Relaxed structures: Pm-3m YbHg(111) on Fm-3m Cu(111)

1 cell of YbHg(111) on 4 of Cu(111), with [1-10] along [10-1]; the film is strained by −1.9% and −1.9% in the plane and +1.4% along its normal. The learned potential PET-MAD placed the film on the substrate, for up to three pairs of terminations. DFT then relaxed up to 6 Å on each side of the interface, with the rest of the substrate held and the rest of the film rigid, and the same atoms of each slab alone.

The interface (24 Cu, 6 Hg and 6 Yb atoms), relaxed in r2SCAN+rVV10:
36
Lattice="5.0479 0 0 -2.5239 4.3716 0 0 0 38.4" pbc="T T F"
Cu 1.262 0.724 7.016
Cu 3.787 0.724 7.016
Cu 0.001 2.909 7.016
Cu 2.525 2.909 7.016
Cu 0 1.452 9.044
Cu 2.524 1.452 9.044
Cu -1.262 3.638 9.044
Cu 1.262 3.638 9.044
Cu 0.005 0.002 11.077
Cu 2.529 0.002 11.077
Cu -1.257 2.188 11.077
Cu 1.267 2.188 11.077
Cu 1.271 0.727 13.124
Cu 3.798 0.727 13.123
Cu 0.01 2.914 13.133
Cu 2.535 2.916 13.124
Cu 0.029 1.434 15.184
Cu 2.552 1.447 15.158
Cu -1.244 3.639 15.193
Cu 1.301 3.639 15.184
Cu -1.207 2.175 17.199
Cu 1.283 2.18 17.191
Cu 0.043 4.34 17.2
Cu -2.482 4.354 17.358
Hg 2.537 1.459 19.384
Yb 0.005 2.92 19.922
Hg 0.003 0.008 21.145
Yb 2.529 1.464 22.37
Hg 0.016 2.915 23.414
Yb 0.003 0.008 24.461
Hg 2.527 1.465 25.526
Yb 0.005 2.921 26.67
Hg 0.003 0.008 27.88
Yb 2.526 1.463 28.881
Hg 0.001 2.921 29.982
Yb 0 0.008 31.242

The strained slab of Pm-3m YbHg(111) alone (6 Hg and 6 Yb atoms), relaxed in r2SCAN+rVV10:
12
Lattice="5.0479 0 0 -2.5239 4.3716 0 0 0 25.6" pbc="T T F"
Hg 2.572 1.442 6.957
Yb 0.036 2.906 7.814
Hg -2.5 4.37 8.899
Yb 2.547 1.457 10.01
Hg 0.031 2.909 11.082
Yb 0.013 0.005 12.155
Hg 2.537 1.462 13.22
Yb 0.015 2.918 14.364
Hg 0.013 0.005 15.574
Yb 2.536 1.46 16.575
Hg 0.011 2.918 17.676
Yb 0.01 0.005 18.936

The interface (24 Cu, 6 Hg and 6 Yb atoms), relaxed in r2SCAN+rVV10:
36
Lattice="5.0479 0 0 -2.5239 4.3716 0 0 0 38.4" pbc="T T F"
Cu 1.262 0.724 7.104
Cu 3.787 0.724 7.104
Cu 0.001 2.909 7.104
Cu 2.525 2.909 7.104
Cu 0 1.452 9.131
Cu 2.524 1.452 9.131
Cu -1.262 3.638 9.131
Cu 1.262 3.638 9.131
Cu 0.005 0.002 11.164
Cu 2.529 0.002 11.164
Cu -1.257 2.188 11.164
Cu 1.267 2.188 11.164
Cu 1.267 0.722 13.225
Cu 3.793 0.729 13.179
Cu -0.003 2.921 13.23
Cu 2.536 2.92 13.225
Cu -0.02 1.426 15.233
Cu 2.582 1.427 15.226
Cu 1.283 3.682 15.233
Cu -1.241 3.635 15.399
Cu 1.286 2.175 17.005
Cu -1.238 2.173 17.495
Cu -2.497 4.359 17.52
Cu 0.025 4.362 17.495
Yb 1.276 2.174 19.489
Hg 3.798 0.718 20.055
Yb -1.257 3.635 21.368
Hg 1.27 2.176 22.558
Yb 3.786 0.723 23.485
Hg -1.258 3.635 24.601
Yb 1.266 2.178 25.666
Hg 3.788 0.721 26.87
Yb -1.259 3.634 27.887
Hg 1.265 2.175 29.013
Yb 3.789 0.721 30.183
Hg -1.258 3.635 31.175

The strained slab of Pm-3m YbHg(111) alone (6 Hg and 6 Yb atoms), relaxed in r2SCAN+rVV10:
12
Lattice="5.0479 0 0 -2.5239 4.3716 0 0 0 25.6" pbc="T T F"
Yb 1.248 2.182 6.946
Hg 3.766 0.728 8.028
Yb -1.267 3.635 9.132
Hg 1.262 2.174 10.156
Yb 3.777 0.723 11.314
Hg -1.275 3.64 12.355
Yb 1.249 2.183 13.42
Hg 3.771 0.726 14.623
Yb -1.276 3.639 15.641
Hg 1.248 2.18 16.767
Yb 3.772 0.726 17.937
Hg -1.275 3.639 18.929
